Relaxed crystal structures

PbNiIO6 (P312), relaxed in HSE06:
{"group": "P312", "cell": {"a": 5.081, "c": 5.484}, "sites": [["Pb", "1a", 0, 0, 0], ["Ni", "1d", "1/3", "2/3", 0.5], ["I", "1f", "2/3", "1/3", 0.5], ["O", "6l", 0.3822, 0.0108, 0.6931]]}

Pb7Ni8GeI8O48 (P1), relaxed in HSE06:
{"group": "P1", "cell": {"a": 11.532, "b": 10.217, "c": 11.426, "alpha": 115.79, "beta": 98.79, "gamma": 116.41}, "sites": [["Ge", "1a", 0.0539, 0.0538, 0.0611], ["Pb", "1a", 0.749, 0.7517, 0.2556], ["Pb", "1a", 0.5031, 0.5091, 0.513], ["Pb", "1a", 0.2462, 0.2483, 0.7529], ["Pb", "1a", 0.7484, 0.2466, 0.2411], ["Pb", "1a", 0.5031, 0.0065, 0.4986], ["Pb", "1a", 0.2526, 0.7507, 0.7453], ["Pb", "1a", 0.9946, 0.5, -0.0093], ["Ni", "1a", 0.0821, 0.2473, 0.4181], ["Ni", "1a", 0.8284, -0.0019, 0.6657], ["Ni", "1a", 0.578, 0.7452, 0.9163], ["Ni", "1a", 0.3301, 0.5024, 0.1696], ["Ni", "1a", 0.835, 0.5042, 0.6639], ["Ni", "1a", 0.5866, 0.2554, 0.9157], ["Ni", "1a", 0.3398, 0.0077, 0.17], ["Ni", "1a", 0.0827, 0.751, 0.4191], ["I", "1a", 0.1685, 0.5044, 0.3357], ["I", "1a", 0.9248, 0.2604, 0.591], ["I", "1a", 0.6746, 0.0084, 0.8404], ["I", "1a", 0.4243, 0.7594, 0.0932], ["I", "1a", 0.91, 0.7444, 0.5793], ["I", "1a", 0.6562, 0.4937, 0.8246], ["I", "1a", 0.4111, 0.2437, 0.0805], ["I", "1a", 0.1632, 0.001, 0.3365], ["O", "1a", 0.3454, 0.5376, 0.3457], ["O", "1a", 0.2514, 0.7501, 0.4385], ["O", "1a", 0.2004, 0.5152, 0.5037], ["O", "1a", 0.9974, 0.4799, 0.3004], ["O", "1a", 0.1575, 0.4733, 0.1578], ["O", "1a", 0.073, 0.2514, 0.2469], ["O", "1a", 0.0965, 0.2808, 0.5952], ["O", "1a", 1.0183, 0.5048, 0.6946], ["O", "1a", 0.9539, 0.2679, 0.7585], ["O", "1a", 0.7582, 0.256, 0.564], ["O", "1a", 0.911, 0.2235, 0.4098], ["O", "1a", 0.8133, 0.0115, 0.5024], ["O", "1a", 0.8404, 0.0194, 0.8359], ["O", "1a", 0.7684, 0.254, 0.9427], ["O", "1a", 0.7032, 0.017, 0.0075], ["O", "1a", 0.5094, 1.0093, 0.8169], ["O", "1a", 0.6553, 0.9715, 0.6578], ["O", "1a", 0.5572, 0.7588, 0.7515], ["O", "1a", 0.5937, 0.7738, 0.0925], ["O", "1a", 0.5198, 1.0038, 0.1982], ["O", "1a", 0.4573, 0.768, 0.2611], ["O", "1a", 0.2597, 0.7597, 0.0706], ["O", "1a", 0.4079, 0.7238, 0.9126], ["O", "1a", 0.3113, 0.5105, 0.0054], ["O", "1a", 0.0907, 0.7816, 0.5941], ["O", "1a", 0.9929, 0.9872, 0.6805], ["O", "1a", 0.9313, 0.7462, 0.7451], ["O", "1a", 0.7379, 0.7212, 0.5361], ["O", "1a", 0.9046, 0.7109, 0.4012], ["O", "1a", 0.8166, 0.4985, 0.4968], ["O", "1a", 0.8363, 0.5328, 0.8414], ["O", "1a", 0.7381, 0.7361, 0.9283], ["O", "1a", 0.682, 0.4973, -0.005], ["O", "1a", 0.4841, 0.4731, 0.7961], ["O", "1a", 0.6338, 0.4466, 0.6434], ["O", "1a", 0.5631, 0.2481, 0.7483], ["O", "1a", 0.5923, 0.2898, 0.0961], ["O", "1a", 0.4895, 0.486, 0.1808], ["O", "1a", 0.4414, 0.2517, 0.2514], ["O", "1a", 0.2346, 0.2197, 0.0639], ["O", "1a", 0.381, 0.1973, 0.9003], ["O", "1a", 0.3204, -0.0006, 0.0033], ["O", "1a", 0.3415, 0.0395, 0.3458], ["O", "1a", 0.2456, 0.2467, 0.4355], ["O", "1a", 0.2, 0.0188, 0.5079], ["O", "1a", 0.992, 0.9822, 0.3085], ["O", "1a", 0.143, 0.9733, 0.1564], ["O", "1a", 0.0664, 0.7556, 0.2522]]}

Pb7Ni8AlI8O48 (P1), relaxed in HSE06:
{"group": "P1", "cell": {"a": 11.405, "b": 10.22, "c": 11.657, "alpha": 117.65, "beta": 99.32, "gamma": 116.73}, "sites": [["Al", "1a", -0.0207, 0.0076, -0.0282], ["Pb", "1a", 0.7398, 0.7337, 0.2523], ["Pb", "1a", 0.4866, 0.4757, 0.477], ["Pb", "1a", 0.2679, 0.2697, 0.7486], ["Pb", "1a", 0.7301, 0.2571, 0.2501], ["Pb", "1a", 0.4997, 0.0043, 0.5124], ["Pb", "1a", 0.2631, 0.7333, 0.7427], ["Pb", "1a", 0.9965, 0.5035, 0.0011], ["Ni", "1a", 0.07, 0.2129, 0.3992], ["Ni", "1a", 0.8485, 0.0126, 0.6707], ["Ni", "1a", 0.6039, 0.7784, 0.9322], ["Ni", "1a", 0.3168, 0.4817, 0.1573], ["Ni", "1a", 0.8408, 0.5079, 0.6717], ["Ni", "1a", 0.5811, 0.2565, 0.9164], ["Ni", "1a", 0.322, -0.0258, 0.1585], ["Ni", "1a", 0.0806, 0.734, 0.4242], ["I", "1a", 0.1384, 0.4537, 0.2996], ["I", "1a", 0.9117, 0.2421, 0.572], ["I", "1a", 0.6805, 0.0121, 0.8458], ["I", "1a", 0.4233, 0.7457, 0.0878], ["I", "1a", 0.9344, 0.776, 0.6063], ["I", "1a", 0.7016, 0.5384, 0.851], ["I", "1a", 0.377, 0.204, 0.0558], ["I", "1a", 0.1678, -0.018, 0.337], ["O", "1a", 0.3261, 0.5042, 0.3261], ["O", "1a", 0.2375, 0.7147, 0.4329], ["O", "1a", 0.1664, 0.453, 0.4606], ["O", "1a", 0.9731, 0.4479, 0.2785], ["O", "1a", 0.1465, 0.4634, 0.1436], ["O", "1a", 0.0329, 0.194, 0.1767], ["O", "1a", 0.0975, 0.2948, 0.6022], ["O", "1a", 1.0021, 0.4985, 0.6804], ["O", "1a", 0.9405, 0.2594, 0.7461], ["O", "1a", 0.7398, 0.2288, 0.5394], ["O", "1a", 0.8937, 0.1885, 0.3885], ["O", "1a", 0.8063, -0.0075, 0.4872], ["O", "1a", 0.8695, 0.0519, 0.8802], ["O", "1a", 0.7689, 0.2599, 0.9576], ["O", "1a", 0.6896, 0.0211, 0.0138], ["O", "1a", 0.503, 0.9826, 0.7942], ["O", "1a", 0.6716, 0.9728, 0.6705], ["O", "1a", 0.5791, 0.7598, 0.7619], ["O", "1a", 0.6111, 0.8034, 0.1072], ["O", "1a", 0.4977, 0.9952, 0.1827], ["O", "1a", 0.4621, 0.7685, 0.2587], ["O", "1a", 0.2493, 0.7317, 0.0666], ["O", "1a", 0.3925, 0.6932, 0.9054], ["O", "1a", 0.3107, 0.491, -0.0015], ["O", "1a", 0.1055, 0.7914, 0.6121], ["O", "1a", 1.0221, 1.0261, 0.6924], ["O", "1a", 0.9651, 0.8192, 0.7867], ["O", "1a", 0.7619, 0.7639, 0.5714], ["O", "1a", 0.9098, 0.716, 0.4187], ["O", "1a", 0.8189, 0.5242, 0.5176], ["O", "1a", 0.8663, 0.5425, 0.8447], ["O", "1a", 0.8168, 0.804, 0.9545], ["O", "1a", 0.7378, 0.5569, 0.0191], ["O", "1a", 0.5366, 0.538, 0.8336], ["O", "1a", 0.6745, 0.4952, 0.669], ["O", "1a", 0.575, 0.2835, 0.7528], ["O", "1a", 0.5696, 0.2721, 0.0943], ["O", "1a", 0.4683, 0.4604, 0.1741], ["O", "1a", 0.4085, 0.2211, 0.2307], ["O", "1a", 0.1939, 0.177, 0.0306], ["O", "1a", 0.3667, 0.1857, 0.8886], ["O", "1a", 0.2857, -0.0438, -0.0329], ["O", "1a", 0.355, 0.0427, 0.3642], ["O", "1a", 0.244, 0.2336, 0.4279], ["O", "1a", 0.2075, 0.0143, 0.5124], ["O", "1a", 0.9925, 0.9686, 0.3135], ["O", "1a", 0.1372, 0.9227, 0.1517], ["O", "1a", 0.0594, 0.7318, 0.2567]]}

Pb7Ni8ZrI8O48 (C2), relaxed in HSE06:
{"group": "C2", "cell": {"a": 14.725, "b": 17.719, "c": 10.235, "beta": 134.02}, "sites": [["Pb", "2a", 0, 0, 0], ["Pb", "2a", 0, 0.4993, 0], ["Pb", "2b", 0, 0.0031, 0.5], ["Pb", "4c", 0, 0.7573, 0.239], ["Pb", "4c", 0.0006, 0.2431, 0.7582], ["Ni", "4c", 0.2397, 0.6674, 0.7457], ["Ni", "4c", 0.2412, 0.4145, 0.9904], ["Ni", "4c", 0.2422, 0.4199, 0.4913], ["Ni", "4c", 0.2496, 0.6673, 0.2522], ["Zr", "2b", 0, 0.5016, 0.5], ["I", "4c", 0.2319, 0.3365, 0.7364], ["I", "4c", 0.2351, 0.5848, 0.9812], ["I", "4c", 0.2363, 0.5809, 0.4907], ["I", "4c", 0.2458, 0.8338, 0.7446], ["O", "4c", 0.1231, 0.4129, 0.5572], ["O", "4c", 0.1241, 0.5118, 0.7918], ["O", "4c", 0.1247, 0.5781, 0.528], ["O", "4c", 0.1336, 0.2594, 0.5762], ["O", "4c", 0.1354, 0.5943, 0.0267], ["O", "4c", 0.1369, 0.6495, 0.3061], ["O", "4c", 0.143, 0.9017, 0.5525], ["O", "4c", 0.1455, 0.3406, 0.8118], ["O", "4c", 0.1479, 0.2566, 0.093], ["O", "4c", 0.1477, 0.6638, 0.8072], ["O", "4c", 0.1477, 0.8416, 0.7965], ["O", "4c", 0.1499, 0.4981, 0.3311], ["O", "4c", 0.1501, 0.7505, 0.5871], ["O", "4c", 0.1525, 0.0911, 0.5366], ["O", "4c", 0.1524, 0.1478, 0.8207], ["O", "4c", 0.1521, 0.3467, 0.3048], ["O", "4c", 0.1555, 0.4062, 0.0645], ["O", "4c", 0.1556, 0.7622, 0.0996], ["O", "4c", 0.1678, 0.9992, 0.3457], ["O", "4c", 0.1687, 0.0925, 0.0786], ["O", "4c", 0.1702, 0.0013, 0.8686], ["O", "4c", 0.1701, 0.1497, 0.3178], ["O", "4c", 0.1705, 0.9106, 0.077], ["O", "4c", 0.1724, 0.8506, 0.3196]]}

Pb7Ni8FeI8O48 (P1), relaxed in r2SCAN:
{"group": "P1", "cell": {"a": 11.451, "b": 10.194, "c": 11.518, "alpha": 116.64, "beta": 100.52, "gamma": 116.4}, "sites": [["Fe", "1a", -0.0132, -0.0043, -0.0152], ["Pb", "1a", 0.7396, 0.733, 0.2547], ["Pb", "1a", 0.4984, 0.4968, 0.4981], ["Pb", "1a", 0.2613, 0.2583, 0.7416], ["Pb", "1a", 0.7354, 0.2568, 0.2539], ["Pb", "1a", 0.5, 0.0046, 0.5048], ["Pb", "1a", 0.261, 0.7409, 0.7451], ["Pb", "1a", 1.0018, 0.5, -0.0052], ["Ni", "1a", 0.0723, 0.2298, 0.4049], ["Ni", "1a", 0.8453, 0.0082, 0.672], ["Ni", "1a", 0.5994, 0.7702, 0.9293], ["Ni", "1a", 0.3166, 0.4855, 0.1577], ["Ni", "1a", 0.8415, 0.5126, 0.677], ["Ni", "1a", 0.5828, 0.2562, 0.9184], ["Ni", "1a", 0.3232, -0.0117, 0.1566], ["Ni", "1a", 0.0834, 0.7394, 0.415], ["I", "1a", 0.1503, 0.4734, 0.3139], ["I", "1a", 0.9122, 0.2471, 0.5771], ["I", "1a", 0.6814, 0.0132, 0.8479], ["I", "1a", 0.4221, 0.7503, 0.0879], ["I", "1a", 0.9375, 0.7752, 0.6061], ["I", "1a", 0.687, 0.5241, 0.8457], ["I", "1a", 0.3886, 0.2224, 0.0658], ["I", "1a", 0.1481, -0.0215, 0.3151], ["O", "1a", 0.3347, 0.5172, 0.3349], ["O", "1a", 0.2476, 0.7336, 0.4336], ["O", "1a", 0.1842, 0.4806, 0.4829], ["O", "1a", 0.9867, 0.4807, 0.3], ["O", "1a", 0.1432, 0.4616, 0.1439], ["O", "1a", 0.0382, 0.216, 0.2045], ["O", "1a", 0.0981, 0.2976, 0.6072], ["O", "1a", 1.0056, 0.5055, 0.6951], ["O", "1a", 0.9395, 0.2554, 0.7506], ["O", "1a", 0.74, 0.2356, 0.5422], ["O", "1a", 0.8981, 0.2104, 0.3957], ["O", "1a", 0.8041, -0.0041, 0.4866], ["O", "1a", 0.8686, 0.0458, 0.8802], ["O", "1a", 0.7721, 0.2624, 0.9611], ["O", "1a", 0.693, 0.0173, 0.0173], ["O", "1a", 0.5037, 0.9876, 0.7981], ["O", "1a", 0.6671, 0.9706, 0.6665], ["O", "1a", 0.5739, 0.7576, 0.7583], ["O", "1a", 0.6061, 0.7897, 0.1041], ["O", "1a", 0.5113, 1.0015, 0.1958], ["O", "1a", 0.4549, 0.7625, 0.2586], ["O", "1a", 0.2475, 0.7414, 0.0597], ["O", "1a", 0.3945, 0.7018, 0.904], ["O", "1a", 0.302, 0.491, -0.0069], ["O", "1a", 0.1146, 0.8097, 0.6265], ["O", "1a", 1.0197, 1.0254, 0.6965], ["O", "1a", 0.9628, 0.8061, 0.7879], ["O", "1a", 0.76, 0.7589, 0.569], ["O", "1a", 0.9085, 0.7158, 0.4154], ["O", "1a", 0.8232, 0.5225, 0.5172], ["O", "1a", 0.8574, 0.5372, 0.8487], ["O", "1a", 0.7983, 0.7884, 0.9535], ["O", "1a", 0.7174, 0.5367, 0.0147], ["O", "1a", 0.52, 0.5237, 0.8198], ["O", "1a", 0.6671, 0.4882, 0.6629], ["O", "1a", 0.562, 0.2695, 0.7445], ["O", "1a", 0.581, 0.2884, 0.1046], ["O", "1a", 0.4757, 0.4756, 0.1785], ["O", "1a", 0.4195, 0.2363, 0.2422], ["O", "1a", 0.2044, 0.1916, 0.0368], ["O", "1a", 0.3717, 0.1881, 0.8896], ["O", "1a", 0.2991, -0.0276, -0.0166], ["O", "1a", 0.3338, 0.0253, 0.3368], ["O", "1a", 0.2417, 0.2372, 0.432], ["O", "1a", 0.1935, -0.005, 0.4929], ["O", "1a", 0.9809, 0.9799, 0.3088], ["O", "1a", 0.1186, 0.9465, 0.136], ["O", "1a", 0.0371, 0.7294, 0.2278]]}

Pb7Ni8NbI8O48 (P1), relaxed in HSE06:
{"group": "P1", "cell": {"a": 11.516, "b": 10.301, "c": 11.531, "alpha": 116.52, "beta": 100.81, "gamma": 116.49}, "sites": [["Nb", "1a", 0.0078, 0.0054, 0.0064], ["Pb", "1a", 0.7408, 0.7376, 0.2567], ["Pb", "1a", 0.4965, 0.4893, 0.4868], ["Pb", "1a", 0.2652, 0.2671, 0.7473], ["Pb", "1a", 0.7381, 0.2587, 0.2578], ["Pb", "1a", 0.4976, 0.0012, 0.5001], ["Pb", "1a", 0.2661, 0.75, 0.7482], ["Pb", "1a", 1.0062, 0.5027, -0.0004], ["Ni", "1a", 0.0708, 0.232, 0.4062], ["Ni", "1a", 0.8507, 0.0135, 0.6759], ["Ni", "1a", 0.598, 0.7719, 0.9317], ["Ni", "1a", 0.3243, 0.4929, 0.1611], ["Ni", "1a", 0.843, 0.5093, 0.6794], ["Ni", "1a", 0.5899, 0.2581, 0.9182], ["Ni", "1a", 0.326, -0.0133, 0.1523], ["Ni", "1a", 0.0819, 0.7456, 0.4168], ["I", "1a", 0.1555, 0.4812, 0.3141], ["I", "1a", 0.9142, 0.2488, 0.5798], ["I", "1a", 0.6869, 0.0149, 0.8549], ["I", "1a", 0.4206, 0.7482, 0.0857], ["I", "1a", 0.9376, 0.7805, 0.6093], ["I", "1a", 0.6915, 0.5248, 0.847], ["I", "1a", 0.4009, 0.2292, 0.0679], ["I", "1a", 0.1502, -0.0091, 0.3242], ["O", "1a", 0.334, 0.5098, 0.3304], ["O", "1a", 0.2562, 0.7302, 0.4361], ["O", "1a", 0.1782, 0.4734, 0.4736], ["O", "1a", 0.9856, 0.462, 0.2814], ["O", "1a", 0.1524, 0.4669, 0.1453], ["O", "1a", 0.0465, 0.2126, 0.1915], ["O", "1a", 0.0974, 0.2987, 0.6074], ["O", "1a", 1.0052, 0.5023, 0.6948], ["O", "1a", 0.944, 0.2579, 0.7522], ["O", "1a", 0.7433, 0.2364, 0.5446], ["O", "1a", 0.8983, 0.2107, 0.3984], ["O", "1a", 0.8064, 0.0011, 0.4903], ["O", "1a", 0.8743, 0.0457, 0.897], ["O", "1a", 0.7783, 0.2589, 0.9638], ["O", "1a", 0.6931, 0.0173, 0.0218], ["O", "1a", 0.5107, 0.9886, 0.8025], ["O", "1a", 0.6772, 0.9773, 0.6777], ["O", "1a", 0.5826, 0.7645, 0.7661], ["O", "1a", 0.6037, 0.7879, 0.1019], ["O", "1a", 0.5111, 0.9955, 0.1924], ["O", "1a", 0.4576, 0.7644, 0.2584], ["O", "1a", 0.2465, 0.7258, 0.0505], ["O", "1a", 0.3946, 0.6979, 0.9018], ["O", "1a", 0.3112, 0.4945, -0.0023], ["O", "1a", 0.1125, 0.815, 0.6315], ["O", "1a", 1.0211, 1.0277, 0.698], ["O", "1a", 0.9721, 0.8277, 0.8022], ["O", "1a", 0.7659, 0.7708, 0.5859], ["O", "1a", 0.896, 0.7138, 0.4205], ["O", "1a", 0.8285, 0.5349, 0.5295], ["O", "1a", 0.8601, 0.5367, 0.8509], ["O", "1a", 0.8136, 0.7911, 0.9569], ["O", "1a", 0.7234, 0.5416, 0.0159], ["O", "1a", 0.5307, 0.5307, 0.8232], ["O", "1a", 0.6761, 0.4962, 0.6696], ["O", "1a", 0.5687, 0.275, 0.7452], ["O", "1a", 0.5894, 0.2948, 0.1058], ["O", "1a", 0.4778, 0.4756, 0.1759], ["O", "1a", 0.4311, 0.2515, 0.2426], ["O", "1a", 0.2036, 0.1817, 0.0357], ["O", "1a", 0.3798, 0.2032, 0.8952], ["O", "1a", 0.3071, -0.0166, -0.0248], ["O", "1a", 0.3266, 0.0331, 0.3384], ["O", "1a", 0.2378, 0.2417, 0.4246], ["O", "1a", 0.1932, 0.0137, 0.4974], ["O", "1a", 0.9819, 0.9872, 0.3098], ["O", "1a", 0.1087, 0.9638, 0.1318], ["O", "1a", 0.04, 0.7456, 0.2268]]}

Pb7Ni8InI8O48 (P1), relaxed in r2SCAN:
{"group": "P1", "cell": {"a": 11.485, "b": 10.203, "c": 11.52, "alpha": 116.47, "beta": 100.52, "gamma": 116.24}, "sites": [["In", "1a", -0.0025, -0.0009, -0.0012], ["Pb", "1a", 0.7404, 0.735, 0.2515], ["Pb", "1a", 0.5019, 0.5019, 0.5017], ["Pb", "1a", 0.2584, 0.2576, 0.7439], ["Pb", "1a", 0.7374, 0.2539, 0.2518], ["Pb", "1a", 0.5022, 0.0051, 0.505], ["Pb", "1a", 0.2592, 0.7442, 0.7472], ["Pb", "1a", 0.9998, 0.4975, -0.0063], ["Ni", "1a", 0.074, 0.2355, 0.4081], ["Ni", "1a", 0.842, 0.0042, 0.6696], ["Ni", "1a", 0.5941, 0.7649, 0.9253], ["Ni", "1a", 0.32, 0.4911, 0.161], ["Ni", "1a", 0.8387, 0.5089, 0.6748], ["Ni", "1a", 0.5819, 0.2528, 0.9163], ["Ni", "1a", 0.3248, -0.0076, 0.1573], ["Ni", "1a", 0.0824, 0.7421, 0.4146], ["I", "1a", 0.1539, 0.4818, 0.3187], ["I", "1a", 0.9114, 0.2459, 0.5772], ["I", "1a", 0.679, 0.01, 0.8446], ["I", "1a", 0.4201, 0.7518, 0.0872], ["I", "1a", 0.9348, 0.7708, 0.6025], ["I", "1a", 0.6811, 0.5177, 0.8425], ["I", "1a", 0.3958, 0.2306, 0.0698], ["I", "1a", 0.1486, -0.017, 0.3171], ["O", "1a", 0.3366, 0.5228, 0.3382], ["O", "1a", 0.2476, 0.739, 0.434], ["O", "1a", 0.1863, 0.488, 0.4869], ["O", "1a", 0.9886, 0.4846, 0.3002], ["O", "1a", 0.1453, 0.4639, 0.1461], ["O", "1a", 0.0407, 0.2256, 0.213], ["O", "1a", 0.0967, 0.2964, 0.6073], ["O", "1a", 1.0029, 0.5024, 0.6947], ["O", "1a", 0.9365, 0.2516, 0.7491], ["O", "1a", 0.7392, 0.2337, 0.5412], ["O", "1a", 0.9004, 0.2145, 0.398], ["O", "1a", 0.8045, -0.0043, 0.4849], ["O", "1a", 0.8629, 0.045, 0.8751], ["O", "1a", 0.768, 0.2582, 0.9562], ["O", "1a", 0.6904, 0.0123, 0.0135], ["O", "1a", 0.5015, 0.985, 0.7968], ["O", "1a", 0.6629, 0.966, 0.6618], ["O", "1a", 0.5714, 0.7549, 0.7555], ["O", "1a", 0.6018, 0.7875, 0.1014], ["O", "1a", 0.5102, 1.0025, 0.1941], ["O", "1a", 0.4538, 0.7654, 0.2585], ["O", "1a", 0.2469, 0.745, 0.06], ["O", "1a", 0.3916, 0.702, 0.9029], ["O", "1a", 0.3023, 0.4946, -0.0049], ["O", "1a", 0.1125, 0.8081, 0.6216], ["O", "1a", 1.0156, 1.0203, 0.6948], ["O", "1a", 0.9638, 0.797, 0.7812], ["O", "1a", 0.7583, 0.7558, 0.5671], ["O", "1a", 0.907, 0.7154, 0.4129], ["O", "1a", 0.8219, 0.5191, 0.5138], ["O", "1a", 0.8531, 0.534, 0.8472], ["O", "1a", 0.7873, 0.7767, 0.9535], ["O", "1a", 0.7105, 0.5275, 0.0104], ["O", "1a", 0.5141, 0.5172, 0.8153], ["O", "1a", 0.6651, 0.4861, 0.6614], ["O", "1a", 0.5588, 0.2644, 0.741], ["O", "1a", 0.5852, 0.2916, 0.1065], ["O", "1a", 0.4809, 0.4824, 0.1819], ["O", "1a", 0.4222, 0.2402, 0.2438], ["O", "1a", 0.2147, 0.2038, 0.0391], ["O", "1a", 0.3769, 0.1935, 0.8926], ["O", "1a", 0.3025, -0.0201, -0.0139], ["O", "1a", 0.3315, 0.0269, 0.3356], ["O", "1a", 0.2412, 0.2399, 0.4311], ["O", "1a", 0.1912, -0.0018, 0.4928], ["O", "1a", 0.9818, 0.9846, 0.3073], ["O", "1a", 0.1194, 0.9516, 0.1358], ["O", "1a", 0.0377, 0.7348, 0.2266]]}

Pb7Ni8TiI8O48 (P1), relaxed in HSE06:
{"group": "P1", "cell": {"a": 11.52, "b": 10.239, "c": 11.559, "alpha": 116.81, "beta": 100.2, "gamma": 116.68}, "sites": [["Ti", "1a", -0.0227, -0.0028, -0.0184], ["Pb", "1a", 0.7446, 0.7387, 0.259], ["Pb", "1a", 0.4853, 0.4846, 0.483], ["Pb", "1a", 0.2604, 0.2612, 0.7405], ["Pb", "1a", 0.7401, 0.2668, 0.2587], ["Pb", "1a", 0.4889, -0.0042, 0.4944], ["Pb", "1a", 0.2552, 0.7391, 0.7408], ["Pb", "1a", 1.0057, 0.5075, 0.0013], ["Ni", "1a", 0.0713, 0.2264, 0.4021], ["Ni", "1a", 0.8475, 0.0136, 0.6709], ["Ni", "1a", 0.5967, 0.7755, 0.9314], ["Ni", "1a", 0.3197, 0.4872, 0.1563], ["Ni", "1a", 0.841, 0.5109, 0.6779], ["Ni", "1a", 0.5825, 0.2584, 0.9186], ["Ni", "1a", 0.3245, -0.0092, 0.1554], ["Ni", "1a", 0.0844, 0.7449, 0.4181], ["I", "1a", 0.1504, 0.471, 0.3083], ["I", "1a", 0.9123, 0.2481, 0.5755], ["I", "1a", 0.678, 0.0149, 0.85], ["I", "1a", 0.4232, 0.7547, 0.0879], ["I", "1a", 0.9347, 0.7801, 0.6077], ["I", "1a", 0.6901, 0.5253, 0.8458], ["I", "1a", 0.3883, 0.2225, 0.0631], ["I", "1a", 0.1536, -0.016, 0.3182], ["O", "1a", 0.3308, 0.5049, 0.3256], ["O", "1a", 0.2543, 0.7242, 0.4341], ["O", "1a", 0.1768, 0.4688, 0.4711], ["O", "1a", 0.9839, 0.4588, 0.2815], ["O", "1a", 0.1498, 0.4646, 0.1428], ["O", "1a", 0.0432, 0.2082, 0.19], ["O", "1a", 0.0962, 0.2989, 0.6057], ["O", "1a", 1.0034, 0.5041, 0.691], ["O", "1a", 0.9398, 0.2583, 0.7477], ["O", "1a", 0.7424, 0.2357, 0.5419], ["O", "1a", 0.8975, 0.206, 0.3945], ["O", "1a", 0.8045, -0.0017, 0.4877], ["O", "1a", 0.8721, 0.0486, 0.8939], ["O", "1a", 0.7733, 0.2615, 0.9607], ["O", "1a", 0.6896, 0.0211, 0.0182], ["O", "1a", 0.5039, 0.9874, 0.7993], ["O", "1a", 0.6737, 0.9771, 0.676], ["O", "1a", 0.5801, 0.7647, 0.7647], ["O", "1a", 0.6042, 0.7934, 0.102], ["O", "1a", 0.5126, 1.0033, 0.1924], ["O", "1a", 0.4563, 0.7682, 0.2578], ["O", "1a", 0.2511, 0.745, 0.0607], ["O", "1a", 0.394, 0.7031, 0.904], ["O", "1a", 0.3077, 0.499, -0.004], ["O", "1a", 0.1095, 0.8138, 0.6306], ["O", "1a", 1.0187, 1.0291, 0.6942], ["O", "1a", 0.9655, 0.8258, 0.7962], ["O", "1a", 0.7631, 0.7703, 0.5821], ["O", "1a", 0.897, 0.7137, 0.4198], ["O", "1a", 0.8243, 0.5317, 0.5263], ["O", "1a", 0.8579, 0.5372, 0.8485], ["O", "1a", 0.8159, 0.8008, 0.9567], ["O", "1a", 0.7252, 0.548, 0.0164], ["O", "1a", 0.5314, 0.5345, 0.8263], ["O", "1a", 0.674, 0.497, 0.6696], ["O", "1a", 0.566, 0.2756, 0.7471], ["O", "1a", 0.5778, 0.2872, 0.1028], ["O", "1a", 0.4753, 0.4738, 0.1751], ["O", "1a", 0.4176, 0.2366, 0.2381], ["O", "1a", 0.2068, 0.1897, 0.0335], ["O", "1a", 0.3718, 0.189, 0.8893], ["O", "1a", 0.3003, -0.0254, -0.0167], ["O", "1a", 0.3376, 0.0315, 0.3356], ["O", "1a", 0.2407, 0.2396, 0.4242], ["O", "1a", 0.2061, 0.0164, 0.4964], ["O", "1a", 0.9863, 0.9817, 0.3119], ["O", "1a", 0.1216, 0.946, 0.139], ["O", "1a", 0.0456, 0.7382, 0.2341]]}
